Relaxed structures from a DFT study of O at the Σ17 (530)[001] symmetric tilt grain boundary in bcc Mo

They can include metastable forms and reference structures, such as a clean host or a free molecule. Learned potentials proposed many of the starting structures, and made any amorphous part.

A periodic cell (144 Mo and 1 O atoms), relaxed in r2SCAN with the first 24 atoms held:
145
Lattice="9.4523 0 0 4.7262 9.186 0 0 0 26.3686" pbc="T T T"
Mo 3.284 4.9 0.523
Mo 6.435 4.9 0.523
Mo 9.585 4.9 0.523
Mo 4.811 7.105 0.649
Mo 7.962 7.105 0.649
Mo 11.112 7.105 0.649
Mo 2.116 0.154 1.606
Mo 5.267 0.154 1.606
Mo 8.418 0.154 1.606
Mo 3.649 2.293 1.946
Mo 6.8 2.293 1.946
Mo 9.951 2.293 1.946
Mo 6.012 6.886 24.422
Mo 9.163 6.886 24.422
Mo 12.314 6.886 24.422
Mo 4.479 4.747 24.763
Mo 7.63 4.747 24.763
Mo 10.781 4.747 24.763
Mo 2.448 2.512 25.72
Mo 5.598 2.512 25.72
Mo 8.749 2.512 25.72
Mo 0.921 0.307 25.845
Mo 4.072 0.307 25.845
Mo 7.223 0.307 25.845
Mo 5.051 4.418 2.574
Mo 8.202 4.42 2.577
Mo 11.353 4.419 2.574
Mo 3.491 6.614 3.031
Mo 6.641 6.614 3.034
Mo 9.791 6.613 3.033
Mo 5.148 8.727 3.633
Mo 8.298 8.725 3.634
Mo 11.448 8.727 3.633
Mo 1.992 1.736 4.176
Mo 5.145 1.74 4.176
Mo 8.294 1.739 4.176
Mo 3.543 3.873 4.696
Mo 6.694 3.878 4.694
Mo 9.843 3.872 4.7
Mo 5.115 6.023 5.213
Mo 8.261 6.025 5.225
Mo 11.413 6.026 5.215
Mo 6.704 8.17 5.769
Mo 9.853 8.178 5.774
Mo 13.003 8.178 5.774
Mo 3.549 1.152 6.306
Mo 6.7 1.159 6.305
Mo 9.85 1.151 6.308
Mo 1.963 3.304 6.868
Mo 5.112 3.301 6.876
Mo 8.267 3.296 6.875
Mo 6.697 5.448 7.39
Mo 3.546 5.463 7.381
Mo 9.837 5.462 7.384
Mo 5.134 7.578 7.895
Mo 8.292 7.59 7.923
Mo 11.434 7.617 7.896
Mo 2.002 0.538 8.435
Mo 5.138 0.597 8.467
Mo 8.294 0.592 8.467
Mo 3.518 2.687 9.046
Mo 6.67 2.704 9.041
Mo 9.825 2.665 9.051
Mo 5.083 4.912 9.534
Mo 8.228 4.901 9.547
Mo 11.382 5.032 9.457
Mo 3.635 7.021 10.135
Mo 6.791 7.006 10.135
Mo 9.93 7.04 10.14
Mo 3.677 0.017 10.535
O 1.868 3.202 10.503
Mo 5.244 9.116 10.478
Mo 11.543 9.154 10.53
Mo 4.978 2.159 11.336
Mo 8.009 2.125 11.41
Mo 3.361 4.334 11.543
Mo 6.495 4.341 11.584
Mo 9.657 4.28 11.589
Mo 1.483 1.805 12.011
Mo 8.693 6.538 12.573
Mo 5.509 6.61 12.65
Mo 13.495 8.832 12.636
Mo 11.843 6.634 12.68
Mo 7.21 8.711 12.666
Mo 10.312 8.855 12.659
Mo 4.497 4.309 13.724
Mo 7.649 4.326 13.745
Mo 10.793 4.368 13.768
Mo 6.052 2.171 14.026
Mo 2.903 2.18 14.116
Mo 9.165 2.193 14.095
Mo 8.97 9.143 14.742
Mo 5.825 9.17 14.707
Mo 12.126 9.166 14.719
Mo 4.27 6.99 15.142
Mo 10.571 6.987 15.15
Mo 7.414 6.969 15.175
Mo 2.804 4.859 15.79
Mo 5.947 4.852 15.778
Mo 9.096 4.855 15.795
Mo 4.372 2.639 16.298
Mo 7.511 2.643 16.304
Mo 10.672 2.649 16.299
Mo 2.75 0.493 16.837
Mo 5.908 0.494 16.828
Mo 9.055 0.495 16.825
Mo 5.899 7.515 17.356
Mo 9.049 7.509 17.366
Mo 12.202 7.515 17.357
Mo 4.341 5.354 17.903
Mo 7.486 5.352 17.908
Mo 10.642 5.352 17.909
Mo 2.769 3.178 18.448
Mo 5.919 3.176 18.442
Mo 9.065 3.178 18.447
Mo 1.179 1.013 18.991
Mo 4.332 1.011 18.994
Mo 7.485 1.008 18.994
Mo 4.333 8.034 19.512
Mo 7.483 8.034 19.513
Mo 10.635 8.034 19.512
Mo 5.914 5.872 20.063
Mo 9.066 5.873 20.066
Mo 12.217 5.873 20.064
Mo 4.338 3.697 20.594
Mo 7.489 3.696 20.595
Mo 10.64 3.697 20.596
Mo 2.754 1.532 21.148
Mo 5.904 1.534 21.148
Mo 9.056 1.534 21.148
Mo 5.902 8.555 21.68
Mo 9.054 8.555 21.68
Mo 12.205 8.555 21.678
Mo 4.361 6.403 22.203
Mo 7.512 6.403 22.204
Mo 10.663 6.403 22.203
Mo 2.789 4.197 22.725
Mo 5.94 4.197 22.727
Mo 9.09 4.198 22.726
Mo 1.118 2.069 23.337
Mo 4.268 2.068 23.336
Mo 7.419 2.068 23.336
Mo 7.412 9.055 23.793
Mo 10.563 9.056 23.793
Mo 13.715 9.055 23.793

A periodic cell (144 Mo and 1 O atoms), relaxed in r2SCAN with the first 24 atoms held:
145
Lattice="9.4523 0 0 4.7262 9.186 0 0 0 26.3686" pbc="T T T"
Mo 3.284 4.9 0.523
Mo 6.435 4.9 0.523
Mo 9.585 4.9 0.523
Mo 4.811 7.105 0.649
Mo 7.962 7.105 0.649
Mo 11.112 7.105 0.649
Mo 2.116 0.154 1.606
Mo 5.267 0.154 1.606
Mo 8.418 0.154 1.606
Mo 3.649 2.293 1.946
Mo 6.8 2.293 1.946
Mo 9.951 2.293 1.946
Mo 6.012 6.886 24.422
Mo 9.163 6.886 24.422
Mo 12.314 6.886 24.422
Mo 4.479 4.747 24.763
Mo 7.63 4.747 24.763
Mo 10.781 4.747 24.763
Mo 2.448 2.512 25.72
Mo 5.598 2.512 25.72
Mo 8.749 2.512 25.72
Mo 0.921 0.307 25.845
Mo 4.072 0.307 25.845
Mo 7.223 0.307 25.845
Mo 5.055 4.421 2.577
Mo 8.207 4.423 2.575
Mo 11.358 4.421 2.576
Mo 3.493 6.615 3.031
Mo 6.643 6.613 3.033
Mo 9.794 6.616 3.035
Mo 5.149 8.726 3.633
Mo 8.3 8.725 3.632
Mo 11.451 8.727 3.632
Mo 1.998 1.739 4.174
Mo 5.145 1.741 4.176
Mo 8.296 1.742 4.174
Mo 3.549 3.879 4.694
Mo 6.696 3.879 4.697
Mo 9.846 3.877 4.694
Mo 5.117 6.031 5.227
Mo 8.268 6.033 5.227
Mo 11.42 6.027 5.218
Mo 6.707 8.18 5.772
Mo 9.854 8.178 5.776
Mo 13.008 8.176 5.77
Mo 3.558 1.155 6.301
Mo 6.704 1.155 6.296
Mo 9.858 1.158 6.297
Mo 1.98 3.317 6.856
Mo 5.137 3.314 6.872
Mo 8.281 3.316 6.874
Mo 3.555 5.466 7.389
Mo 6.699 5.478 7.39
Mo 9.854 5.466 7.388
Mo 5.146 7.614 7.929
Mo 8.298 7.615 7.932
Mo 11.438 7.591 7.901
Mo 8.27 0.577 8.419
Mo 2.002 0.584 8.451
Mo 5.137 0.598 8.463
Mo 3.525 2.729 9.004
Mo 6.692 2.729 9.019
Mo 9.81 2.73 8.985
Mo 5.095 4.922 9.54
Mo 11.4 4.932 9.538
Mo 8.215 4.963 9.519
Mo 3.64 7.037 10.125
Mo 6.771 7.069 10.143
Mo 9.931 7.015 10.157
Mo 0.483 0.064 10.531
Mo 11.519 9.144 10.48
Mo 3.678 0.006 10.569
O 9.519 2.208 11.014
Mo 2.099 2.176 11.203
Mo 5.045 2.182 11.306
Mo 9.636 4.24 11.534
Mo 6.545 4.34 11.576
Mo 3.401 4.375 11.582
Mo 7.738 1.865 12.023
Mo 5.517 6.591 12.577
Mo 11.767 6.627 12.573
Mo 10.286 8.863 12.642
Mo 8.672 6.608 12.708
Mo 13.444 8.685 12.669
Mo 7.08 8.845 12.661
Mo 10.772 4.316 13.697
Mo 4.505 4.328 13.752
Mo 7.647 4.371 13.76
Mo 2.889 2.161 13.971
Mo 5.978 2.194 14.13
Mo 9.161 2.167 14.196
Mo 8.934 9.157 14.737
Mo 12.084 9.166 14.708
Mo 5.78 9.135 14.753
Mo 10.543 6.991 15.138
Mo 4.236 6.963 15.175
Mo 7.391 6.986 15.16
Mo 2.771 4.841 15.764
Mo 5.931 4.859 15.805
Mo 9.088 4.87 15.793
Mo 4.341 2.637 16.296
Mo 7.507 2.649 16.305
Mo 10.658 2.641 16.294
Mo 2.729 0.495 16.834
Mo 5.881 0.495 16.832
Mo 9.025 0.482 16.851
Mo 5.875 7.508 17.375
Mo 9.029 7.513 17.364
Mo 12.175 7.508 17.352
Mo 4.316 5.347 17.908
Mo 7.471 5.348 17.912
Mo 10.625 5.352 17.902
Mo 2.75 3.176 18.44
Mo 9.055 3.176 18.45
Mo 5.894 3.176 18.452
Mo 1.165 1.011 18.998
Mo 4.318 1.007 18.994
Mo 7.464 1.011 18.995
Mo 4.316 8.03 19.518
Mo 7.469 8.034 19.515
Mo 10.62 8.033 19.514
Mo 5.901 5.871 20.069
Mo 9.054 5.872 20.064
Mo 12.202 5.871 20.062
Mo 4.328 3.694 20.595
Mo 7.477 3.696 20.599
Mo 10.629 3.698 20.594
Mo 9.045 1.532 21.149
Mo 2.741 1.535 21.152
Mo 5.892 1.533 21.151
Mo 5.894 8.554 21.683
Mo 9.045 8.554 21.68
Mo 12.195 8.553 21.682
Mo 4.353 6.401 22.204
Mo 7.503 6.402 22.204
Mo 10.654 6.402 22.203
Mo 2.782 4.198 22.728
Mo 5.933 4.197 22.726
Mo 9.084 4.197 22.725
Mo 1.113 2.068 23.336
Mo 4.262 2.068 23.337
Mo 7.414 2.068 23.339
Mo 7.408 9.055 23.795
Mo 10.559 9.054 23.794
Mo 13.71 9.055 23.793

A periodic cell (144 Mo and 1 O atoms), relaxed in r2SCAN with the first 24 atoms held:
145
Lattice="9.4523 0 0 4.7262 9.186 0 0 0 26.3686" pbc="T T T"
Mo 3.284 4.9 0.523
Mo 6.435 4.9 0.523
Mo 9.585 4.9 0.523
Mo 4.811 7.105 0.649
Mo 7.962 7.105 0.649
Mo 11.112 7.105 0.649
Mo 2.116 0.154 1.606
Mo 5.267 0.154 1.606
Mo 8.418 0.154 1.606
Mo 3.649 2.293 1.946
Mo 6.8 2.293 1.946
Mo 9.951 2.293 1.946
Mo 6.012 6.886 24.422
Mo 9.163 6.886 24.422
Mo 12.314 6.886 24.422
Mo 4.479 4.747 24.763
Mo 7.63 4.747 24.763
Mo 10.781 4.747 24.763
Mo 2.448 2.512 25.72
Mo 5.598 2.512 25.72
Mo 8.749 2.512 25.72
Mo 0.921 0.307 25.845
Mo 4.072 0.307 25.845
Mo 7.223 0.307 25.845
Mo 5.051 4.413 2.575
Mo 8.203 4.414 2.577
Mo 11.354 4.414 2.576
Mo 3.489 6.605 3.034
Mo 6.639 6.6 3.023
Mo 9.791 6.602 3.035
Mo 5.145 8.714 3.629
Mo 8.299 8.711 3.628
Mo 11.448 8.714 3.631
Mo 1.989 1.727 4.175
Mo 5.146 1.727 4.171
Mo 8.289 1.726 4.173
Mo 3.542 3.857 4.696
Mo 6.692 3.859 4.697
Mo 9.842 3.86 4.698
Mo 5.111 6.004 5.223
Mo 8.264 6.004 5.224
Mo 11.413 6.01 5.229
Mo 6.699 8.127 5.737
Mo 9.851 8.153 5.776
Mo 13 8.153 5.774
Mo 3.557 1.133 6.292
Mo 6.698 1.139 6.305
Mo 9.843 1.14 6.306
Mo 1.959 3.295 6.87
Mo 5.111 3.292 6.876
Mo 8.257 3.293 6.875
Mo 3.538 5.432 7.397
Mo 6.691 5.435 7.4
Mo 9.841 5.431 7.403
Mo 5.128 7.566 7.909
Mo 8.289 7.565 7.909
Mo 11.436 7.583 7.922
Mo 2.008 0.482 8.313
Mo 8.28 0.575 8.45
Mo 5.143 0.579 8.46
Mo 3.497 2.705 9.059
Mo 6.642 2.701 9.055
Mo 9.784 2.736 9.081
Mo 5.055 4.887 9.549
Mo 11.366 4.952 9.546
Mo 8.221 4.887 9.561
O 1.841 1.669 10
Mo 6.774 7.012 10.144
Mo 3.624 7.024 10.15
Mo 9.919 7.045 10.15
Mo 8.457 9.141 10.537
Mo 5.254 9.157 10.479
Mo 11.554 9.177 10.526
Mo 4.88 2.219 11.387
Mo 7.971 2.163 11.416
Mo 3.285 4.323 11.6
Mo 9.65 4.344 11.625
Mo 6.465 4.366 11.604
Mo 1.453 1.972 12.051
Mo 8.679 6.631 12.641
Mo 5.498 6.681 12.616
Mo 13.494 8.896 12.618
Mo 11.809 6.672 12.665
Mo 7.217 8.792 12.671
Mo 10.313 8.902 12.654
Mo 4.484 4.382 13.731
Mo 7.636 4.377 13.753
Mo 10.793 4.436 13.785
Mo 6.025 2.229 14.048
Mo 2.895 2.244 14.133
Mo 9.153 2.244 14.127
Mo 1.089 0.045 14.705
Mo 4.243 0.019 14.744
Mo 7.391 0.032 14.717
Mo 4.261 7.05 15.142
Mo 7.403 7.028 15.162
Mo 10.559 7.047 15.157
Mo 2.8 4.906 15.804
Mo 5.937 4.902 15.782
Mo 9.087 4.909 15.805
Mo 4.373 2.691 16.313
Mo 7.509 2.69 16.308
Mo 10.667 2.7 16.316
Mo 2.746 0.539 16.839
Mo 5.904 0.538 16.834
Mo 9.05 0.539 16.829
Mo 5.891 7.559 17.354
Mo 9.042 7.556 17.366
Mo 12.198 7.558 17.358
Mo 4.338 5.396 17.911
Mo 7.483 5.393 17.911
Mo 10.637 5.396 17.915
Mo 5.914 3.213 18.444
Mo 2.767 3.215 18.456
Mo 9.06 3.214 18.452
Mo 1.177 1.046 18.995
Mo 4.329 1.043 19.001
Mo 7.482 1.042 18.994
Mo 4.33 8.067 19.515
Mo 7.479 8.065 19.516
Mo 10.632 8.066 19.516
Mo 5.911 5.902 20.065
Mo 9.063 5.902 20.068
Mo 12.214 5.904 20.067
Mo 4.334 3.724 20.597
Mo 7.486 3.722 20.597
Mo 10.637 3.724 20.598
Mo 2.75 1.555 21.152
Mo 5.9 1.558 21.151
Mo 9.052 1.557 21.151
Mo 5.9 8.575 21.682
Mo 9.052 8.575 21.683
Mo 12.202 8.576 21.68
Mo 4.361 6.421 22.206
Mo 7.511 6.421 22.207
Mo 10.662 6.421 22.207
Mo 2.788 4.213 22.724
Mo 5.938 4.213 22.726
Mo 9.089 4.213 22.724
Mo 1.116 2.08 23.338
Mo 4.267 2.079 23.337
Mo 7.417 2.08 23.339
Mo 7.411 9.065 23.794
Mo 10.562 9.067 23.793
Mo 13.713 9.066 23.793

A periodic cell (144 Mo and 1 O atoms), relaxed in r2SCAN with the first 24 atoms held:
145
Lattice="9.4523 0 0 4.7262 9.186 0 0 0 26.3686" pbc="T T T"
Mo 3.284 4.9 0.523
Mo 6.435 4.9 0.523
Mo 9.585 4.9 0.523
Mo 4.811 7.105 0.649
Mo 7.962 7.105 0.649
Mo 11.112 7.105 0.649
Mo 2.116 0.154 1.606
Mo 5.267 0.154 1.606
Mo 8.418 0.154 1.606
Mo 3.649 2.293 1.946
Mo 6.8 2.293 1.946
Mo 9.951 2.293 1.946
Mo 6.012 6.886 24.422
Mo 9.163 6.886 24.422
Mo 12.314 6.886 24.422
Mo 4.479 4.747 24.763
Mo 7.63 4.747 24.763
Mo 10.781 4.747 24.763
Mo 2.448 2.512 25.72
Mo 5.598 2.512 25.72
Mo 8.749 2.512 25.72
Mo 0.921 0.307 25.845
Mo 4.072 0.307 25.845
Mo 7.223 0.307 25.845
Mo 5.053 4.42 2.571
Mo 8.207 4.421 2.572
Mo 11.356 4.421 2.572
Mo 3.49 6.615 3.029
Mo 6.641 6.61 3.024
Mo 9.793 6.613 3.03
Mo 5.152 8.725 3.627
Mo 8.305 8.724 3.626
Mo 11.454 8.726 3.631
Mo 2.001 1.738 4.168
Mo 5.155 1.738 4.166
Mo 8.301 1.737 4.167
Mo 3.553 3.877 4.688
Mo 6.703 3.873 4.693
Mo 9.853 3.876 4.688
Mo 5.126 6.025 5.215
Mo 8.277 6.029 5.22
Mo 11.427 6.029 5.22
Mo 6.713 8.163 5.75
Mo 9.864 8.174 5.771
Mo 13.013 8.177 5.772
Mo 3.571 1.153 6.287
Mo 6.717 1.156 6.299
Mo 9.865 1.153 6.29
Mo 1.984 3.311 6.855
Mo 5.138 3.315 6.857
Mo 8.283 3.313 6.858
Mo 3.561 5.465 7.383
Mo 6.713 5.462 7.382
Mo 9.862 5.463 7.385
Mo 5.152 7.598 7.904
Mo 8.308 7.596 7.917
Mo 11.455 7.606 7.919
Mo 2.009 0.547 8.378
Mo 5.159 0.59 8.448
Mo 8.301 0.593 8.455
Mo 3.549 2.734 8.993
Mo 6.692 2.736 9.021
Mo 9.838 2.727 8.999
Mo 5.109 4.934 9.531
Mo 11.406 4.941 9.512
Mo 8.261 4.922 9.555
Mo 3.637 7.042 10.139
Mo 6.793 7.041 10.12
Mo 9.946 7.035 10.144
Mo 3.685 0.011 10.525
Mo 6.811 0.028 10.541
Mo 5.237 9.181 10.509
Mo 1.951 2.028 10.962
Mo 5.042 2.21 11.254
Mo 8.139 2.192 11.299
Mo 9.656 4.306 11.628
Mo 3.387 4.401 11.621
Mo 6.522 4.378 11.591
O 1.893 3.241 12.494
Mo 8.634 6.637 12.571
Mo 5.486 6.688 12.595
Mo 11.782 6.746 12.566
Mo 7.092 8.839 12.635
Mo 10.227 8.866 12.647
Mo 13.407 8.893 12.647
Mo 4.547 4.37 13.759
Mo 7.65 4.354 13.761
Mo 10.726 4.559 13.923
Mo 6.013 2.195 13.979
Mo 2.818 2.179 14.147
Mo 9.076 2.173 14.167
Mo 5.757 9.17 14.729
Mo 8.898 9.174 14.735
Mo 12.065 9.165 14.736
Mo 4.228 7.002 15.15
Mo 7.375 6.996 15.165
Mo 10.528 7.032 15.164
Mo 2.794 4.866 15.85
Mo 5.933 4.856 15.807
Mo 9.053 4.881 15.855
Mo 4.344 2.643 16.284
Mo 7.485 2.64 16.297
Mo 10.638 2.658 16.304
Mo 2.711 0.505 16.845
Mo 5.863 0.512 16.831
Mo 9.017 0.495 16.851
Mo 5.864 7.521 17.363
Mo 9.009 7.531 17.378
Mo 12.169 7.524 17.374
Mo 4.32 5.359 17.924
Mo 7.455 5.357 17.929
Mo 10.614 5.364 17.935
Mo 2.743 3.18 18.455
Mo 5.892 3.182 18.458
Mo 9.041 3.179 18.462
Mo 1.157 1.019 19
Mo 4.309 1.022 18.997
Mo 7.458 1.018 19.002
Mo 4.31 8.04 19.524
Mo 7.459 8.042 19.522
Mo 10.611 8.045 19.518
Mo 5.896 5.883 20.072
Mo 9.046 5.88 20.077
Mo 12.199 5.879 20.077
Mo 4.323 3.7 20.6
Mo 7.472 3.699 20.602
Mo 10.623 3.701 20.606
Mo 2.738 1.538 21.155
Mo 5.887 1.536 21.158
Mo 9.038 1.539 21.156
Mo 5.889 8.561 21.687
Mo 9.04 8.561 21.685
Mo 12.191 8.56 21.686
Mo 4.349 6.406 22.21
Mo 7.501 6.406 22.208
Mo 10.651 6.408 22.208
Mo 2.779 4.199 22.73
Mo 5.93 4.201 22.729
Mo 9.081 4.2 22.73
Mo 1.11 2.071 23.344
Mo 4.26 2.071 23.34
Mo 7.41 2.072 23.341
Mo 7.407 9.057 23.797
Mo 10.557 9.056 23.797
Mo 13.707 9.058 23.797

A periodic cell (144 Mo and 1 O atoms), relaxed in r2SCAN with the first 24 atoms held:
145
Lattice="9.4523 0 0 4.7262 9.186 0 0 0 26.3686" pbc="T T T"
Mo 3.284 4.9 0.523
Mo 6.435 4.9 0.523
Mo 9.585 4.9 0.523
Mo 4.811 7.105 0.649
Mo 7.962 7.105 0.649
Mo 11.112 7.105 0.649
Mo 2.116 0.154 1.606
Mo 5.267 0.154 1.606
Mo 8.418 0.154 1.606
Mo 3.649 2.293 1.946
Mo 6.8 2.293 1.946
Mo 9.951 2.293 1.946
Mo 6.012 6.886 24.422
Mo 9.163 6.886 24.422
Mo 12.314 6.886 24.422
Mo 4.479 4.747 24.763
Mo 7.63 4.747 24.763
Mo 10.781 4.747 24.763
Mo 2.448 2.512 25.72
Mo 5.598 2.512 25.72
Mo 8.749 2.512 25.72
Mo 0.921 0.307 25.845
Mo 4.072 0.307 25.845
Mo 7.223 0.307 25.845
Mo 5.049 4.433 2.574
Mo 8.2 4.433 2.575
Mo 11.351 4.434 2.576
Mo 3.484 6.626 3.034
Mo 6.636 6.625 3.032
Mo 9.788 6.626 3.035
Mo 5.146 8.74 3.635
Mo 8.299 8.739 3.635
Mo 11.449 8.74 3.635
Mo 1.994 1.755 4.171
Mo 5.143 1.756 4.169
Mo 8.295 1.756 4.169
Mo 3.545 3.897 4.693
Mo 6.694 3.896 4.692
Mo 9.845 3.897 4.693
Mo 5.117 6.051 5.222
Mo 8.268 6.051 5.222
Mo 11.419 6.057 5.228
Mo 6.705 8.202 5.774
Mo 9.856 8.205 5.78
Mo 13.005 8.203 5.777
Mo 3.555 1.181 6.298
Mo 6.706 1.18 6.304
Mo 9.856 1.182 6.299
Mo 1.97 3.344 6.859
Mo 5.121 3.337 6.862
Mo 8.271 3.341 6.863
Mo 3.547 5.499 7.386
Mo 6.699 5.494 7.383
Mo 9.849 5.5 7.386
Mo 5.133 7.639 7.912
Mo 8.288 7.635 7.918
Mo 11.439 7.65 7.944
Mo 1.982 0.638 8.435
Mo 5.147 0.627 8.466
Mo 8.274 0.631 8.458
Mo 3.532 2.767 8.999
Mo 6.681 2.752 9.014
Mo 9.828 2.768 9.001
Mo 5.102 4.956 9.525
Mo 8.249 4.954 9.534
Mo 11.399 4.962 9.53
Mo 3.637 7.068 10.112
Mo 6.781 7.071 10.13
Mo 9.914 7.074 10.132
Mo 0.504 0.074 10.49
Mo 3.607 0.079 10.516
Mo 6.793 0.084 10.59
Mo 1.835 2.217 11.273
Mo 4.999 2.221 11.259
Mo 8.18 2.231 11.263
Mo 6.543 4.337 11.567
Mo 3.384 4.353 11.561
Mo 9.697 4.371 11.57
Mo 5.48 6.529 12.563
Mo 11.763 6.497 12.62
Mo 8.589 6.564 12.582
Mo 9.838 8.795 12.619
Mo 7.044 8.869 12.646
O 11.779 8.628 12.652
Mo 13.726 8.739 12.684
Mo 4.514 4.289 13.738
Mo 7.679 4.262 13.732
Mo 10.833 4.274 13.735
Mo 2.955 2.114 13.954
Mo 9.24 2.136 13.991
Mo 6.039 2.161 14.005
Mo 12.085 9.115 14.736
Mo 5.817 9.106 14.805
Mo 8.919 9.103 14.839
Mo 4.251 6.939 15.154
Mo 7.382 6.935 15.151
Mo 10.524 6.93 15.176
Mo 2.793 4.807 15.782
Mo 5.946 4.807 15.78
Mo 9.09 4.802 15.787
Mo 4.364 2.608 16.281
Mo 7.512 2.595 16.266
Mo 10.663 2.603 16.276
Mo 5.899 0.472 16.839
Mo 9.023 0.466 16.837
Mo 2.737 0.474 16.868
Mo 5.884 7.46 17.38
Mo 9.037 7.462 17.387
Mo 12.184 7.476 17.353
Mo 4.329 5.317 17.903
Mo 7.479 5.31 17.905
Mo 10.633 5.315 17.902
Mo 5.908 3.147 18.438
Mo 9.059 3.143 18.439
Mo 2.756 3.151 18.441
Mo 1.171 0.986 18.997
Mo 4.324 0.987 18.996
Mo 7.474 0.985 18.989
Mo 4.323 8.008 19.512
Mo 7.474 8.005 19.518
Mo 10.626 8.009 19.514
Mo 5.907 5.843 20.069
Mo 9.059 5.843 20.069
Mo 12.209 5.849 20.063
Mo 4.331 3.675 20.593
Mo 7.482 3.673 20.593
Mo 10.633 3.674 20.593
Mo 2.747 1.515 21.147
Mo 5.899 1.517 21.15
Mo 9.051 1.515 21.147
Mo 5.898 8.537 21.681
Mo 9.051 8.538 21.679
Mo 12.201 8.538 21.68
Mo 4.357 6.387 22.201
Mo 7.507 6.387 22.203
Mo 10.66 6.387 22.202
Mo 2.787 4.185 22.727
Mo 5.938 4.185 22.729
Mo 9.088 4.184 22.728
Mo 1.117 2.058 23.337
Mo 4.269 2.058 23.338
Mo 7.42 2.059 23.337
Mo 7.412 9.047 23.793
Mo 10.563 9.046 23.793
Mo 13.713 9.046 23.791

A periodic cell (143 Mo and 1 O atoms), relaxed in r2SCAN with the first 24 atoms held:
144
Lattice="9.4523 0 0 4.7262 9.186 0 0 0 26.3686" pbc="T T T"
Mo 3.284 4.9 0.523
Mo 6.435 4.9 0.523
Mo 9.585 4.9 0.523
Mo 4.811 7.105 0.649
Mo 7.962 7.105 0.649
Mo 11.112 7.105 0.649
Mo 2.116 0.154 1.606
Mo 5.267 0.154 1.606
Mo 8.418 0.154 1.606
Mo 3.649 2.293 1.946
Mo 6.8 2.293 1.946
Mo 9.951 2.293 1.946
Mo 6.012 6.886 24.422
Mo 9.163 6.886 24.422
Mo 12.314 6.886 24.422
Mo 4.479 4.747 24.763
Mo 7.63 4.747 24.763
Mo 10.781 4.747 24.763
Mo 2.448 2.512 25.72
Mo 5.598 2.512 25.72
Mo 8.749 2.512 25.72
Mo 0.921 0.307 25.845
Mo 4.072 0.307 25.845
Mo 7.223 0.307 25.845
Mo 5.056 4.428 2.582
Mo 8.207 4.432 2.59
Mo 11.358 4.434 2.589
Mo 3.495 6.623 3.046
Mo 6.644 6.622 3.047
Mo 9.796 6.623 3.049
Mo 5.153 8.739 3.645
Mo 8.304 8.735 3.645
Mo 11.455 8.736 3.646
Mo 2.001 1.749 4.184
Mo 5.153 1.748 4.184
Mo 8.303 1.75 4.188
Mo 3.554 3.893 4.713
Mo 6.706 3.893 4.712
Mo 9.857 3.89 4.704
Mo 5.131 6.048 5.235
Mo 8.28 6.047 5.252
Mo 11.429 6.048 5.253
Mo 6.716 8.191 5.798
Mo 9.865 8.193 5.803
Mo 13.017 8.191 5.797
Mo 3.571 1.168 6.317
Mo 6.718 1.17 6.323
Mo 9.87 1.173 6.325
Mo 1.988 3.333 6.879
Mo 5.136 3.329 6.882
Mo 8.287 3.336 6.886
Mo 3.562 5.49 7.415
Mo 6.729 5.489 7.425
Mo 9.87 5.483 7.423
Mo 5.157 7.632 7.946
Mo 8.313 7.626 7.964
Mo 11.456 7.633 7.97
Mo 2.01 0.61 8.483
Mo 5.163 0.611 8.496
Mo 8.3 0.616 8.485
Mo 3.541 2.744 9.018
Mo 6.693 2.762 9.025
Mo 9.841 2.782 9.021
Mo 5.123 4.954 9.532
Mo 8.324 4.941 9.626
Mo 11.394 4.936 9.575
Mo 6.813 7.043 10.175
Mo 9.947 7.021 10.182
Mo 3.644 7.064 10.166
Mo 0.52 0.026 10.567
Mo 3.674 0.047 10.575
Mo 6.818 0.084 10.606
Mo 8.187 2.279 11.217
Mo 5.004 2.207 11.28
Mo 1.815 2.251 11.251
Mo 3.436 4.37 11.536
Mo 6.508 4.377 11.571
O 9.707 2.998 12.333
Mo 5.518 6.67 12.584
Mo 13.322 8.874 12.647
Mo 8.699 6.565 12.734
Mo 11.867 6.644 12.69
Mo 10.163 8.793 12.652
Mo 7.048 8.857 12.65
Mo 10.715 4.368 13.438
Mo 4.508 4.319 13.699
Mo 7.579 4.349 13.743
Mo 2.941 2.147 13.946
Mo 6.073 2.097 13.903
Mo 9.155 2.058 14.086
Mo 5.754 9.107 14.755
Mo 8.91 9.119 14.759
Mo 12.056 9.098 14.771
Mo 4.217 6.949 15.128
Mo 10.521 6.941 15.128
Mo 7.38 6.964 15.128
Mo 2.74 4.818 15.655
Mo 5.919 4.804 15.744
Mo 9.093 4.815 15.706
Mo 4.336 2.621 16.226
Mo 10.651 2.641 16.198
Mo 7.49 2.604 16.254
Mo 2.703 0.476 16.816
Mo 5.853 0.475 16.819
Mo 9.007 0.465 16.838
Mo 5.859 7.462 17.346
Mo 9.013 7.469 17.345
Mo 12.164 7.463 17.346
Mo 4.296 5.319 17.869
Mo 7.46 5.321 17.868
Mo 10.608 5.316 17.854
Mo 2.734 3.161 18.394
Mo 5.882 3.157 18.415
Mo 9.04 3.159 18.401
Mo 1.151 0.996 18.963
Mo 4.303 0.994 18.968
Mo 7.452 0.991 18.976
Mo 4.307 8.01 19.498
Mo 7.455 8.01 19.495
Mo 10.608 8.009 19.492
Mo 5.889 5.849 20.046
Mo 9.042 5.849 20.042
Mo 12.192 5.847 20.038
Mo 4.314 3.679 20.569
Mo 7.466 3.683 20.571
Mo 10.618 3.682 20.57
Mo 2.734 1.523 21.124
Mo 5.885 1.52 21.131
Mo 9.037 1.522 21.125
Mo 5.888 8.542 21.665
Mo 9.039 8.541 21.666
Mo 12.189 8.54 21.666
Mo 4.347 6.389 22.19
Mo 7.497 6.391 22.193
Mo 10.647 6.391 22.19
Mo 2.776 4.19 22.713
Mo 5.928 4.189 22.715
Mo 9.078 4.189 22.715
Mo 1.109 2.063 23.324
Mo 4.259 2.064 23.323
Mo 7.412 2.063 23.324
Mo 7.407 9.053 23.783
Mo 10.557 9.051 23.785
Mo 13.709 9.051 23.783
